Relaxed structures from a DFT study of these cases:
- an O vacancy near the interface of amorphous SiO2 on amorphous InGaZnO4
- an O vacancy with added S near the interface of amorphous SiO2 on amorphous InGaZnO4

They can include metastable forms and reference structures, such as a clean host or a free molecule. Learned potentials proposed many of the starting structures, and made any amorphous part.

A periodic cell (Ga20In20O149SSi35Zn20, charge +2), relaxed in HSE06:
245
Lattice="11 0 0 0 11 0 0 0 26.3236" pbc="T T T"
O 6.877 4.546 0.008
Si 9.322 10.091 0.043
O 4.735 10.313 -0.001
O 7.636 9.993 0.194
O 9.818 0.553 0.32
O 6.705 1.903 0.429
Zn 8.848 2.116 0.416
Zn 0.475 5.815 0.413
O 4.63 3.782 0.545
O 1.56 7.512 0.533
O 2.097 2.498 0.63
Ga 6.244 0.156 0.679
O 2.132 10.431 0.803
In 5.414 5.807 0.916
O 9.587 6.061 0.912
O 6.676 7.453 1.087
O 10.031 9.082 1.126
Zn 2.975 3.87 1.842
In 8.671 7.612 1.766
O 9.047 3.279 1.947
Ga 0.877 8.783 1.862
In 1.838 1.036 2.112
O 1.032 4.759 2.071
O 5.953 10.813 2.447
O 4.242 5.443 2.634
Ga 10.633 3.661 2.717
Zn 4.499 9.448 2.666
O 2.628 8.515 2.868
Zn 7.766 2.602 3.139
O 5.902 2.883 3.145
O 10.893 7.59 3.115
O 0.657 10.334 3.073
O 0.413 2.096 3.253
O 3.089 2.52 3.293
O 3.444 10.952 3.403
O 8.098 8.626 3.473
Zn 3.595 7.007 3.64
O 6.941 5.59 3.716
Zn 0.708 5.936 3.66
Zn 7.441 10.409 3.7
Ga 5.444 4.529 3.779
O 8.455 1.031 4.031
In 4.978 1.241 3.964
Ga 2.122 9.918 4.145
O 5.048 8.265 4.245
O 10.214 4.635 4.32
Zn 6.78 7.422 4.433
In 10.502 0.69 4.505
O 2.288 6.156 4.837
In 9.78 8.231 4.769
Ga 2.399 2.241 4.989
O 6.259 0.001 5.221
O 1.562 0.616 5.327
In 8.289 5.019 5.286
O 4.691 4.722 5.456
O 7.151 3.293 5.582
O 9.841 10.056 5.638
O 8.312 7.038 5.691
O 2.067 9.076 5.737
O 4.098 1.948 5.788
O 1.676 3.648 5.926
Zn 5.241 9.403 5.881
O 9.984 1.963 6.147
Zn 10.742 3.751 6.088
In 7.826 1.345 6.195
O 10.982 7.195 6.206
Ga 1.776 7.372 6.168
Ga 3.009 4.904 6.259
Ga 5.55 3.588 6.729
O 9.368 4.875 7.204
O 5.976 8.095 7.198
O 4.064 10.246 7.188
In 1.758 10.608 7.198
O 2.821 6.454 7.377
Ga 4.391 1.032 7.477
O 6.002 1.896 7.518
Ga 9.875 6.663 7.58
Zn 9.662 10.012 7.568
O 6.481 4.901 7.74
O 3.773 3.968 7.762
O 7.689 10.652 7.856
Zn 5.388 6.458 8.054
O 2.687 1.262 8.22
Zn 10.363 1.806 8.161
O 9.068 8.208 8.234
Ga 7.313 8.824 8.162
O 0.068 0.031 8.304
O 8.451 2.222 8.261
Ga 7.892 3.983 8.592
O 2.027 9.034 8.641
Ga 2.475 3.013 8.659
O 0.639 3.295 8.751
O 0.262 6.26 8.854
Ga 6.901 1.117 9.101
In 4.108 9.586 9.236
In 2.154 7.062 9.32
O 5.003 0.481 9.497
O 4.33 7.465 9.509
Ga 10.842 4.669 9.683
O 6.734 3.067 9.89
O 9.01 4.781 9.884
O 6.834 8.742 9.971
Zn 1.047 9.647 10.245
O 3.279 3.022 10.376
O 7.723 0.51 10.649
O 6.501 5.942 10.626
Zn 5.222 3.834 10.733
Ga 5.665 7.51 10.861
In 8.467 9.593 11.02
O 2.918 10.096 10.98
O 10.433 10.272 10.966
In 3.368 1.071 11.117
O 1.554 7.837 11.188
Ga 8.156 5.67 11.321
O 9.872 2.343 11.444
O 0.608 4.889 11.36
In 7.833 2.37 11.588
Zn 2.354 4.089 11.747
O 4.119 5.147 11.662
O 9.116 7.154 11.793
Ga 10.758 0.826 11.951
O 1.441 1.566 12.051
O 4.943 8.524 12.182
O 5.839 2.363 12.296
In 0.263 6.826 12.47
Zn 10.384 3.802 12.641
O 8.052 4.291 12.567
In 2.88 8.776 12.867
O 7.757 9.446 12.937
S 4.881 5.524 13.112
O 3.733 1.169 13.191
O 10.073 0.018 13.528
Si 5.273 1.489 13.585
O 2.205 6.778 13.583
Ga 5.902 9.186 13.648
O 6.074 0.081 13.688
O 2.355 4.095 13.703
O 10.334 5.447 13.741
Zn 8.653 7.854 13.66
O 10.532 8.337 13.777
O 1.502 10.058 13.81
Zn 8.046 0.107 14.005
In 1.95 1.955 14.104
O 8.289 2.046 14.182
O 10.912 2.649 14.163
Si 3.009 5.505 14.199
Si 10.975 9.821 14.238
In 6.805 3.81 14.268
O 6.855 7.864 14.63
O 4.204 9.143 14.598
O 5.455 2.418 14.854
Si 9.602 2.477 15.074
Si 9.893 5.394 15.286
O 6.423 5.357 15.458
O 8.796 6.574 15.548
O 9.128 3.975 15.569
O 3.379 5.643 15.739
Si 7.151 6.724 15.753
O 10.476 9.966 15.793
O 2.175 1.862 16.058
O 0.205 5.539 16.178
Si 4.181 9.598 16.172
O 9.893 1.495 16.305
O 5.482 10.548 16.319
O 7.998 10.787 16.461
O 2.855 10.381 16.622
Si 9.614 10.954 16.733
O 4.447 3.663 17.141
O 4.413 8.349 17.146
Si 2.546 0.866 17.239
Si 3.637 5.039 17.224
O 6.799 7.226 17.23
Si 6.602 0.144 17.293
O 6.38 1.734 17.495
Si 0.65 5.462 17.724
O 2.147 4.862 17.846
Si 5.011 2.451 18.035
Si 5.383 7.391 18.005
O 3.859 1.324 18.084
O 4.541 6.026 18.131
O 1.339 0.788 18.303
O 0.612 6.984 18.273
O 9.967 10.704 18.268
O 10.576 4.543 18.499
O 6.583 10.434 18.737
Si 10.97 0.668 19.12
O 10.149 2.048 19.262
O 5.829 8.014 19.431
O 5.367 3.035 19.501
O 2.632 8.126 19.58
Si 1.189 7.404 19.712
Si 10.343 3.559 19.759
Si 5.943 9.562 19.936
O 4.409 9.934 20.313
O 3.124 4 20.477
O 0.206 8.427 20.479
O 0.271 0.056 20.568
O 9.062 4.062 20.624
O 1.373 6.052 20.562
O 0.647 3.553 20.692
Si 4.695 3.812 20.731
Si 3.369 8.825 20.848
O 5.286 5.309 20.923
Si 1.775 4.598 21.102
O 6.784 9.781 21.278
Si 0.653 9.717 21.366
O 4.044 7.636 21.73
O 2.232 9.595 21.697
O 4.907 2.963 22.084
Si 5.01 6.394 22.084
Si 8.78 3.955 22.209
O 6.457 6.978 22.441
O 7.496 3.041 22.497
O 1.899 4.765 22.698
O 8.894 8.028 22.794
O 10.891 9.735 22.768
Si 6.813 10.372 22.794
O 6.109 0.818 22.903
O 10.131 3.408 22.901
O 8.526 5.405 22.93
Si 6.1 2.413 23.009
O 8.398 10.611 23.086
Si 7.859 6.867 23.18
O 4.357 5.582 23.355
Si 9.456 9.437 23.386
Si 2.915 5.052 23.899
O 6.154 9.376 23.856
O 5.791 2.872 24.534
Si 10.544 3.438 24.46
O 0.704 2.348 24.716
O 2.965 3.658 24.737
O 2.363 6.293 24.808
O 7.608 6.889 24.795
O 9.65 9.343 24.978
O 2.936 0.891 25.061
O 10.868 4.919 25.073
O 2.818 9.066 25.055
O 9.098 3.181 25.195
Si 2.202 2.343 25.339
In 8.695 5.241 25.605
In 6.22 8.423 25.603
Si 2.762 7.574 25.722
Si 3.139 10.466 25.847
Si 5.94 3.22 26.093
O 4.314 7.303 26.209

A periodic cell (Ga20In20O149SSi35Zn20, charge +2), relaxed in HSE06:
245
Lattice="11 0 0 0 11 0 0 0 26.3236" pbc="T T T"
O 6.839 4.56 0.017
Si 9.279 10.107 0.086
O 4.689 10.325 0.084
O 7.588 9.991 0.196
O 9.736 0.572 0.41
O 6.673 1.913 0.44
Zn 0.43 5.83 0.514
O 1.536 7.514 0.539
Zn 8.804 2.16 0.551
O 4.604 3.788 0.58
Ga 6.226 0.172 0.724
O 2.116 2.511 0.714
O 2.054 10.435 0.836
In 5.371 5.822 0.912
O 9.532 6.071 0.987
O 6.626 7.475 1.123
O 9.978 9.082 1.164
In 8.604 7.623 1.841
Zn 2.993 3.881 1.94
Ga 0.892 8.798 1.873
O 9.045 3.272 2.114
O 1.049 4.773 2.146
In 1.87 1.042 2.185
O 5.997 10.821 2.497
O 4.298 5.452 2.682
Zn 4.561 9.439 2.696
Ga 10.667 3.667 2.809
O 2.685 8.512 2.851
O 10.951 7.585 3.114
O 5.947 2.88 3.197
O 0.688 10.302 3.162
O 0.442 2.085 3.318
O 3.121 2.548 3.413
Zn 7.816 2.587 3.376
O 3.466 10.979 3.373
O 8.11 8.582 3.611
Zn 3.653 7.028 3.701
Ga 5.528 4.552 3.801
Zn 0.792 5.969 3.76
Zn 7.41 10.36 3.802
O 6.99 5.665 3.902
In 5.003 1.242 4.033
O 8.496 0.942 4.158
Ga 2.204 9.885 4.151
O 5.09 8.278 4.291
O 10.306 4.651 4.413
In 10.572 0.678 4.59
Zn 6.81 7.455 4.758
In 9.882 8.262 4.764
O 2.367 6.205 4.92
Ga 2.471 2.218 5.113
O 6.208 10.945 5.29
O 1.626 0.588 5.427
In 8.378 5.021 5.368
O 4.746 4.633 5.463
O 7.277 3.255 5.571
O 2.519 9.092 5.743
O 10.016 10.029 5.736
O 4.122 1.809 5.917
O 8.531 7.033 5.863
Zn 5.071 9.384 5.958
O 1.791 3.621 6.103
O 10.069 1.983 6.204
Zn 10.848 3.769 6.158
O 0.107 7.244 6.168
In 7.904 1.312 6.255
Ga 3.103 4.963 6.284
Ga 1.881 7.496 6.316
Ga 5.647 3.619 6.774
O 6.162 8.033 7.041
O 9.484 4.881 7.274
In 1.984 10.602 7.274
O 2.827 6.406 7.44
O 6.122 1.934 7.547
Ga 9.911 6.762 7.503
O 4.215 10.191 7.554
Ga 4.526 1.025 7.657
O 6.663 4.945 7.668
Zn 9.913 10.022 7.66
O 3.928 3.987 7.793
O 7.879 10.777 7.815
Ga 7.42 8.963 7.964
Zn 10.467 1.846 8.188
Zn 5.793 6.556 8.332
O 9.132 8.299 8.297
O 1.596 8.833 8.313
O 0.267 0.128 8.409
O 2.804 1.306 8.417
O 8.576 2.28 8.355
Ga 2.528 3.115 8.57
Ga 8.035 4.048 8.567
O 0.707 3.358 8.773
O 0.243 6.341 8.86
Ga 7.053 1.26 9.172
In 2.158 7.131 9.298
O 4.287 7.445 9.538
O 5.153 0.685 9.625
Ga 10.868 4.748 9.642
In 4.696 9.604 9.616
O 6.733 9.002 9.703
O 6.803 3.184 9.882
O 9.05 4.815 9.946
Zn 0.976 9.685 9.989
O 3.275 3.153 10.378
O 6.58 6.204 10.372
O 7.843 0.616 10.743
Zn 5.173 3.637 10.721
O 2.931 10.088 10.763
In 3.206 1.108 10.873
In 8.386 9.548 10.865
O 10.362 10.203 10.866
Ga 5.147 6.982 11.133
O 1.53 7.948 11.175
O 0.674 4.987 11.314
Ga 8.12 5.76 11.269
O 9.922 2.462 11.434
In 7.895 2.56 11.6
O 4.253 5.326 11.639
Ga 10.628 0.803 11.746
Zn 2.414 4.217 11.717
O 9.1 7.226 11.754
O 1.348 1.446 11.912
O 4.841 8.522 12.079
O 5.846 2.443 12.245
In 0.214 6.889 12.389
Zn 10.692 3.795 12.632
O 7.859 4.461 12.56
In 2.769 8.886 12.778
O 7.652 9.412 12.793
O 3.693 1.203 12.979
S 4.921 5.524 13.246
O 9.985 0.048 13.395
O 5.999 0.101 13.549
Si 5.21 1.524 13.457
O 2.189 6.866 13.534
O 2.321 4.175 13.62
Zn 8.612 7.915 13.61
Ga 5.827 9.206 13.559
Zn 7.971 0.154 13.668
O 10.358 5.451 13.682
O 10.52 8.395 13.734
O 1.426 10.232 13.816
In 1.855 1.581 13.983
O 8.269 2.062 14.049
O 10.939 2.608 14.166
Si 2.919 5.569 14.181
Si 10.876 9.899 14.179
In 6.809 3.78 14.31
O 4.118 9.22 14.507
O 6.781 7.952 14.611
O 5.395 2.401 14.768
Si 9.568 2.468 14.986
Si 9.829 5.401 15.2
O 6.284 5.424 15.338
O 9.041 3.976 15.433
O 8.7 6.569 15.402
O 3.261 5.687 15.726
Si 7.065 6.764 15.679
O 10.357 10.039 15.714
O 2.204 1.806 15.911
Si 4.126 9.616 16.108
O 0.067 5.53 16.19
O 9.764 1.532 16.264
O 5.402 10.59 16.267
O 7.903 10.789 16.514
O 2.792 10.353 16.615
Si 9.505 10.99 16.709
O 4.401 8.333 17.024
O 4.371 3.7 17.1
Si 2.498 0.872 17.166
Si 3.542 5.065 17.203
O 6.757 7.182 17.192
Si 6.503 0.181 17.277
O 6.297 1.78 17.442
Si 0.546 5.442 17.73
O 2.055 4.861 17.823
O 3.786 1.35 18.035
Si 4.93 2.485 18
Si 5.332 7.398 17.953
O 4.455 6.054 18.1
O 1.259 0.874 18.193
O 9.937 10.712 18.219
O 0.51 6.959 18.288
O 10.505 4.506 18.527
O 6.43 10.506 18.737
Si 10.938 0.671 19.074
O 10.087 2.024 19.291
O 5.765 8.052 19.365
O 5.289 3.055 19.468
O 2.544 8.08 19.591
Si 1.093 7.372 19.73
Si 10.297 3.529 19.8
Si 5.837 9.587 19.923
O 4.296 9.914 20.304
O 0.314 0.024 20.486
O 3.084 4.033 20.488
O 0.116 8.403 20.492
O 1.268 6.022 20.583
O 0.617 3.51 20.712
Si 4.657 3.825 20.725
O 9.04 4.038 20.693
O 5.273 5.312 20.913
Si 3.291 8.781 20.856
Si 1.722 4.582 21.127
O 6.674 9.79 21.272
Si 0.591 9.701 21.352
O 4.015 7.611 21.717
O 2.155 9.521 21.729
O 4.89 2.971 22.069
Si 4.986 6.379 22.091
Si 8.757 3.946 22.281
O 6.429 6.966 22.461
O 7.471 3.03 22.562
O 1.858 4.744 22.719
O 10.797 9.805 22.73
O 8.859 8.037 22.841
Si 6.72 10.368 22.799
O 6.032 0.822 22.918
Si 6.053 2.416 23.034
O 10.102 3.41 22.993
O 8.498 5.407 22.981
O 8.303 10.604 23.091
Si 7.826 6.87 23.218
O 4.323 5.558 23.348
Si 9.395 9.469 23.405
Si 2.876 5.058 23.914
O 6.064 9.37 23.861
O 5.726 2.881 24.553
Si 10.516 3.452 24.557
O 0.677 2.366 24.823
O 2.923 3.686 24.788
O 2.333 6.331 24.776
O 7.568 6.906 24.83
O 9.638 9.418 24.993
O 2.913 0.913 25.13
O 10.843 4.943 25.148
O 2.789 9.092 25.088
O 9.079 3.199 25.305
Si 2.186 2.366 25.418
In 6.179 8.445 25.627
In 8.668 5.271 25.658
Si 2.729 7.586 25.722
Si 3.099 10.479 25.905
Si 5.906 3.227 26.114
O 4.284 7.303 26.195

A periodic cell (Ga20In20O149SSi35Zn20, charge +1, net moment 1 μB), relaxed in HSE06:
245
Lattice="11 0 0 0 11 0 0 0 26.3236" pbc="T T T"
O 4.735 10.317 0.038
Si 9.309 10.091 0.091
O 7.618 9.983 0.174
O 9.759 0.557 0.422
O 6.712 1.914 0.428
O 1.551 7.5 0.52
Zn 8.837 2.153 0.591
O 4.636 3.778 0.581
Zn 0.441 5.815 0.571
Ga 6.263 0.171 0.694
O 2.148 2.504 0.714
O 2.102 10.443 0.802
In 5.394 5.819 0.913
O 9.537 6.047 1.006
O 6.662 7.463 1.121
O 9.995 9.055 1.163
Zn 2.998 3.889 1.944
In 8.631 7.606 1.881
Ga 0.913 8.751 1.89
In 1.877 1.018 2.171
O 9.067 3.23 2.175
O 1.061 4.756 2.189
O 6.022 10.82 2.457
O 4.304 5.45 2.669
Zn 4.573 9.428 2.659
O 2.68 8.493 2.833
Ga 10.695 3.637 2.857
O 10.963 7.514 3.093
O 0.716 10.288 3.116
O 5.995 2.889 3.18
O 0.477 2.056 3.349
O 3.479 10.964 3.323
O 3.141 2.554 3.404
Zn 7.85 2.527 3.452
O 8.17 8.588 3.648
Zn 3.649 7.032 3.728
Ga 5.539 4.554 3.777
Zn 7.392 10.334 3.801
O 7 5.663 3.909
Zn 0.81 5.936 3.873
In 5 1.252 3.957
Ga 2.216 9.877 4.143
O 8.552 0.861 4.207
O 5.117 8.274 4.204
O 10.344 4.57 4.48
In 10.626 0.631 4.625
Zn 6.831 7.461 4.793
In 9.964 8.196 4.781
O 2.406 6.191 4.957
Ga 2.5 2.234 5.11
O 6.153 10.964 5.218
In 8.403 4.997 5.339
O 1.723 0.578 5.384
O 4.744 4.621 5.442
O 7.303 3.207 5.571
O 2.609 9.053 5.703
O 10.538 9.873 5.737
O 8.6 6.999 5.831
O 4.206 1.936 5.863
Zn 5.041 9.408 5.886
O 0.212 7.06 6.142
O 1.819 3.601 6.179
In 7.912 1.255 6.298
O 10.096 1.873 6.283
Zn 10.837 3.674 6.286
Ga 3.116 4.965 6.26
Ga 1.937 7.542 6.505
Ga 5.631 3.526 6.678
O 6.19 7.998 6.824
In 1.938 10.507 7.234
O 9.422 4.827 7.269
O 3.162 6.427 7.418
O 8.097 10.51 7.436
O 6.087 1.84 7.517
Ga 10.018 6.653 7.509
O 4.227 10.192 7.511
Ga 4.436 1.018 7.568
O 6.501 4.935 7.642
Zn 9.968 9.864 7.593
O 3.937 3.912 7.899
Zn 5.32 6.613 7.928
Ga 7.482 8.804 7.851
O 2.7 1.279 8.176
O 1.643 8.621 8.202
Zn 10.341 1.681 8.304
O 9.191 8.137 8.274
O 8.452 2.271 8.369
Ga 2.388 3.031 8.523
Ga 7.942 4.088 8.523
O 0.27 10.979 8.455
O 0.557 3.257 8.743
O 0.403 6.151 8.781
Ga 6.776 1.47 9.251
In 2.3 6.98 9.416
O 4.4 7.656 9.406
O 4.996 0.761 9.631
O 6.802 9.09 9.552
In 4.729 9.676 9.619
Ga 10.797 4.676 9.67
Zn 4.848 4.169 9.829
O 6.595 3.284 9.858
O 8.961 4.818 9.906
Zn 0.953 9.644 9.991
O 3.125 3.07 10.305
O 6.395 6.022 10.493
O 7.671 0.684 10.639
O 3.542 5.634 10.651
O 2.872 10.134 10.715
In 8.345 9.69 10.778
O 10.327 10.267 10.893
In 3.197 1.134 11.004
Ga 4.936 6.896 11.098
O 1.442 7.974 11.14
Ga 8.014 5.747 11.263
O 0.496 4.939 11.364
O 9.814 2.396 11.45
In 7.783 2.601 11.541
Zn 2.358 4.336 11.578
O 9.054 7.179 11.708
Ga 10.642 0.816 11.872
O 1.335 1.492 12.017
O 4.777 8.544 12.01
In 0.155 6.883 12.385
O 5.969 2.428 12.488
Zn 10.348 3.862 12.646
O 8.014 4.427 12.591
In 2.728 8.88 12.745
O 7.601 9.483 12.695
O 3.702 1.22 13.065
S 4.939 5.556 13.213
O 9.96 0.033 13.472
O 2.377 4.152 13.526
O 2.168 6.831 13.485
Zn 8.554 7.955 13.471
Ga 5.797 9.184 13.491
Si 5.215 1.493 13.592
O 5.981 0.057 13.683
Zn 7.954 0.165 13.737
O 10.425 8.371 13.738
O 10.328 5.508 13.759
O 1.401 10.101 13.777
In 1.914 2.015 13.992
Si 2.954 5.563 14.109
O 8.247 2.053 14.21
O 10.873 2.689 14.163
Si 10.872 9.853 14.196
In 6.759 3.699 14.27
O 6.811 7.888 14.476
O 4.135 9.17 14.507
O 5.315 2.373 14.915
Si 9.568 2.498 15.078
O 6.331 5.39 15.302
Si 9.818 5.434 15.275
O 8.703 6.587 15.545
O 9.067 3.999 15.551
Si 7.073 6.766 15.63
O 3.236 5.623 15.677
O 10.406 10.003 15.754
O 2.156 1.96 15.955
Si 4.112 9.645 16.079
O 0.094 5.562 16.225
O 9.849 1.522 16.317
O 5.438 10.538 16.311
O 2.8 10.471 16.496
O 7.949 10.79 16.526
Si 9.557 10.975 16.724
Si 2.501 0.949 17.131
O 4.419 3.724 17.115
O 6.641 7.274 17.084
O 4.254 8.39 17.072
Si 3.542 5.058 17.171
Si 6.543 0.166 17.285
O 6.332 1.763 17.457
O 2.074 4.846 17.829
Si 0.573 5.448 17.751
Si 5.256 7.448 17.91
O 3.802 1.375 18.013
Si 4.967 2.487 17.985
O 4.425 6.08 18.061
O 1.29 0.877 18.194
O 9.969 10.699 18.246
O 0.554 6.96 18.326
O 10.533 4.516 18.559
O 6.485 10.51 18.759
Si 10.976 0.667 19.078
O 10.121 2.018 19.315
O 5.749 8.059 19.329
O 5.328 3.044 19.464
O 2.587 8.09 19.623
Si 10.326 3.524 19.817
Si 1.143 7.371 19.76
Si 5.869 9.58 19.918
O 4.339 9.929 20.335
O 0.37 0.023 20.491
O 3.113 4.002 20.487
O 0.164 8.397 20.528
O 1.328 6.02 20.61
O 0.643 3.509 20.735
Si 4.689 3.813 20.715
O 9.069 4.028 20.716
O 5.285 5.309 20.902
Si 3.336 8.792 20.882
Si 1.763 4.568 21.134
O 6.718 9.75 21.268
Si 0.638 9.708 21.368
O 4.063 7.618 21.739
O 2.2 9.529 21.759
O 4.933 2.965 22.062
Si 5.025 6.373 22.089
Si 8.793 3.934 22.303
O 6.48 6.943 22.442
O 7.508 3.019 22.586
O 1.907 4.72 22.726
O 10.833 9.818 22.738
O 8.906 8.028 22.842
Si 6.754 10.345 22.788
O 6.067 0.803 22.898
Si 6.083 2.398 23.031
O 10.134 3.401 23.02
O 8.54 5.397 23.003
O 8.334 10.591 23.09
Si 7.866 6.866 23.219
O 4.371 5.549 23.349
Si 9.433 9.464 23.408
O 6.098 9.347 23.849
Si 2.921 5.054 23.916
O 5.741 2.852 24.55
Si 10.553 3.449 24.584
O 0.719 2.363 24.828
O 2.965 3.689 24.8
O 2.373 6.336 24.754
O 7.601 6.911 24.828
O 9.68 9.415 24.994
O 2.962 0.92 25.107
O 2.821 9.086 25.07
O 10.881 4.941 25.172
O 9.124 3.192 25.342
Si 2.229 2.365 25.42
In 6.207 8.442 25.631
In 8.697 5.271 25.658
Si 2.752 7.584 25.714
Si 3.139 10.479 25.879
Si 5.933 3.222 26.106
O 4.306 7.303 26.198
O 6.857 4.564 26.308

A periodic cell (Ga20In20O149SSi35Zn20), relaxed in HSE06:
245
Lattice="11 0 0 0 11 0 0 0 26.3236" pbc="T T T"
O 4.757 10.333 0.006
Si 9.307 10.088 0.086
O 7.617 9.981 0.171
O 9.753 0.562 0.381
O 6.712 1.911 0.418
O 1.552 7.51 0.523
Zn 8.839 2.159 0.589
O 4.64 3.777 0.569
Zn 0.436 5.821 0.582
Ga 6.268 0.171 0.71
O 2.165 2.513 0.718
O 2.135 10.466 0.808
In 5.393 5.816 0.92
O 9.531 6.062 0.994
O 6.657 7.464 1.114
O 9.991 9.066 1.169
In 8.626 7.614 1.881
Ga 0.926 8.741 1.915
Zn 2.993 3.891 1.971
In 1.904 1.023 2.191
O 9.048 3.235 2.172
O 1.048 4.748 2.181
O 6.038 10.796 2.469
O 4.311 5.431 2.671
Zn 4.603 9.408 2.727
O 2.706 8.489 2.843
Ga 10.685 3.625 2.854
O 10.962 7.507 3.086
O 0.741 10.277 3.117
O 5.984 2.86 3.177
O 0.44 2.024 3.303
O 3.502 10.957 3.345
O 3.123 2.547 3.428
Zn 7.849 2.519 3.466
Zn 3.657 7.016 3.746
O 8.161 8.572 3.651
Ga 5.542 4.529 3.79
Zn 7.403 10.321 3.84
O 7.003 5.635 3.917
Zn 0.796 5.923 3.887
In 5.027 1.224 4.001
O 8.555 0.855 4.222
Ga 2.23 9.877 4.162
O 5.13 8.237 4.259
O 10.347 4.549 4.479
In 10.636 0.635 4.639
Zn 6.835 7.424 4.846
In 9.949 8.188 4.777
O 2.407 6.165 4.928
Ga 2.546 2.225 5.16
O 6.156 10.913 5.251
O 1.737 0.577 5.392
In 8.401 4.967 5.364
O 4.747 4.6 5.45
O 7.299 3.179 5.558
O 2.627 9.039 5.711
O 10.554 9.861 5.716
O 8.591 6.975 5.821
O 4.248 1.911 5.891
Zn 5.045 9.347 5.965
O 0.184 7.039 6.105
O 1.854 3.59 6.215
In 7.936 1.274 6.33
O 10.113 1.885 6.288
Zn 10.871 3.681 6.303
Ga 3.132 4.993 6.275
Ga 1.89 7.547 6.502
Ga 5.631 3.528 6.716
O 6.245 7.986 6.921
O 9.451 4.808 7.262
In 1.991 10.511 7.257
O 2.985 6.395 7.432
O 8.18 10.543 7.431
Ga 10.012 6.646 7.507
Ga 4.485 1.004 7.631
O 6.126 1.845 7.567
O 6.603 4.911 7.623
Zn 10.045 9.848 7.595
O 4.24 10.184 7.557
O 3.988 3.899 7.901
Ga 7.528 8.885 7.871
O 2.731 1.295 8.167
O 1.583 8.645 8.182
Zn 10.369 1.687 8.319
Zn 5.756 6.638 8.317
O 9.212 8.15 8.252
O 8.485 2.252 8.412
O 0.307 0.006 8.454
Ga 2.403 3.044 8.507
Ga 7.982 4.053 8.555
O 0.572 3.28 8.741
O 0.353 6.189 8.794
Ga 6.802 1.49 9.337
In 2.288 6.993 9.377
O 4.386 7.682 9.423
O 6.844 9.156 9.571
O 5.018 0.761 9.66
Ga 10.808 4.696 9.674
In 4.753 9.671 9.719
Zn 4.821 4.11 9.827
O 6.613 3.315 9.895
O 8.97 4.863 9.904
Zn 0.947 9.665 9.999
O 3.118 3.053 10.302
O 6.398 6.185 10.308
O 3.497 5.605 10.496
O 7.689 0.714 10.742
O 2.85 10.161 10.723
In 8.357 9.688 10.867
O 10.325 10.32 10.884
In 3.175 1.146 11.035
Ga 4.856 6.838 11.129
O 1.435 7.996 11.117
Ga 7.972 5.814 11.201
O 0.538 4.976 11.348
O 9.806 2.474 11.451
Zn 2.424 4.38 11.578
In 7.773 2.641 11.675
O 9.012 7.248 11.678
Ga 10.614 0.872 11.868
O 1.309 1.545 12.021
O 4.772 8.594 11.985
O 5.864 2.42 12.429
In 0.139 6.916 12.358
Zn 10.501 3.868 12.639
O 7.827 4.555 12.553
In 2.718 8.902 12.742
O 7.59 9.478 12.772
O 3.659 1.183 13.097
S 4.899 5.708 13.147
O 9.923 0.06 13.45
O 2.345 4.182 13.521
O 2.128 6.869 13.477
Zn 8.532 7.912 13.521
Ga 5.79 9.154 13.517
Si 5.183 1.496 13.585
O 5.954 0.066 13.702
O 10.291 5.524 13.713
O 10.405 8.399 13.703
Zn 7.916 0.213 13.752
O 1.375 10.129 13.756
In 1.906 2.05 14.005
O 8.199 2.147 14.111
Si 2.974 5.607 14.053
O 10.855 2.677 14.152
In 6.482 3.924 14.176
Si 10.844 9.881 14.164
O 6.781 7.81 14.495
O 4.117 9.168 14.517
O 5.26 2.419 14.88
Si 9.505 2.548 15.027
Si 9.834 5.466 15.254
O 8.762 6.663 15.537
O 9.127 4.038 15.569
O 6.517 5.29 15.643
O 3.257 5.633 15.634
Si 7.113 6.746 15.704
O 10.382 10.026 15.727
O 2.127 1.973 15.973
Si 4.088 9.65 16.083
O 0.134 5.616 16.181
O 9.759 1.542 16.257
O 5.401 10.561 16.31
O 2.775 10.478 16.499
O 7.914 10.782 16.501
Si 9.52 -0.001 16.681
Si 2.487 0.957 17.135
O 4.389 3.724 17.101
Si 3.566 5.091 17.128
O 6.687 7.406 17.111
O 4.242 8.414 17.097
Si 6.52 0.172 17.273
O 6.317 1.769 17.448
Si 0.592 5.486 17.71
O 2.1 4.912 17.813
Si 5.279 7.481 17.905
O 3.792 1.383 18.014
Si 4.955 2.5 17.968
O 4.478 6.091 18.019
O 1.284 0.879 18.21
O 9.938 10.738 18.208
O 0.548 6.989 18.315
O 10.559 4.544 18.526
O 6.473 10.517 18.751
Si 10.946 0.686 19.057
O 10.112 2.05 19.29
O 5.322 3.063 19.447
O 5.723 8.073 19.355
O 2.582 8.117 19.616
Si 1.142 7.388 19.747
Si 10.332 3.558 19.782
Si 5.86 9.598 19.918
O 4.335 9.96 20.346
O 0.304 0.031 20.478
O 3.107 3.999 20.491
O 0.157 8.402 20.524
O 1.341 6.039 20.6
O 0.637 3.531 20.717
Si 4.688 3.829 20.699
O 9.081 4.062 20.697
O 5.261 5.335 20.885
Si 3.326 8.822 20.876
Si 1.76 4.584 21.125
O 6.719 9.774 21.263
Si 0.615 9.724 21.353
O 4.043 7.647 21.743
O 2.182 9.569 21.736
O 4.953 2.987 22.048
Si 5.007 6.396 22.075
Si 8.803 3.951 22.283
O 6.468 6.954 22.427
O 7.527 3.02 22.561
O 1.896 4.736 22.719
O 10.825 9.82 22.735
O 8.892 8.035 22.831
Si 6.752 10.357 22.787
O 6.07 0.818 22.898
Si 6.099 2.414 23.019
O 10.141 3.423 23.013
O 8.529 5.408 22.986
O 8.332 10.6 23.096
Si 7.851 6.874 23.208
O 4.359 5.567 23.335
Si 9.426 9.465 23.408
O 6.098 9.35 23.839
Si 2.912 5.072 23.909
O 5.764 2.877 24.536
Si 10.556 3.465 24.58
O 2.366 6.357 24.746
O 0.724 2.383 24.83
O 2.963 3.708 24.793
O 7.585 6.913 24.816
O 9.674 9.397 24.992
O 2.967 0.937 25.099
O 2.826 9.1 25.074
O 10.879 4.958 25.167
O 9.127 3.202 25.335
Si 2.236 2.381 25.425
In 6.195 8.453 25.63
In 8.692 5.282 25.652
Si 2.752 7.597 25.716
Si 3.154 10.498 25.877
Si 5.94 3.225 26.101
O 4.304 7.303 26.195
O 6.864 4.566 26.315
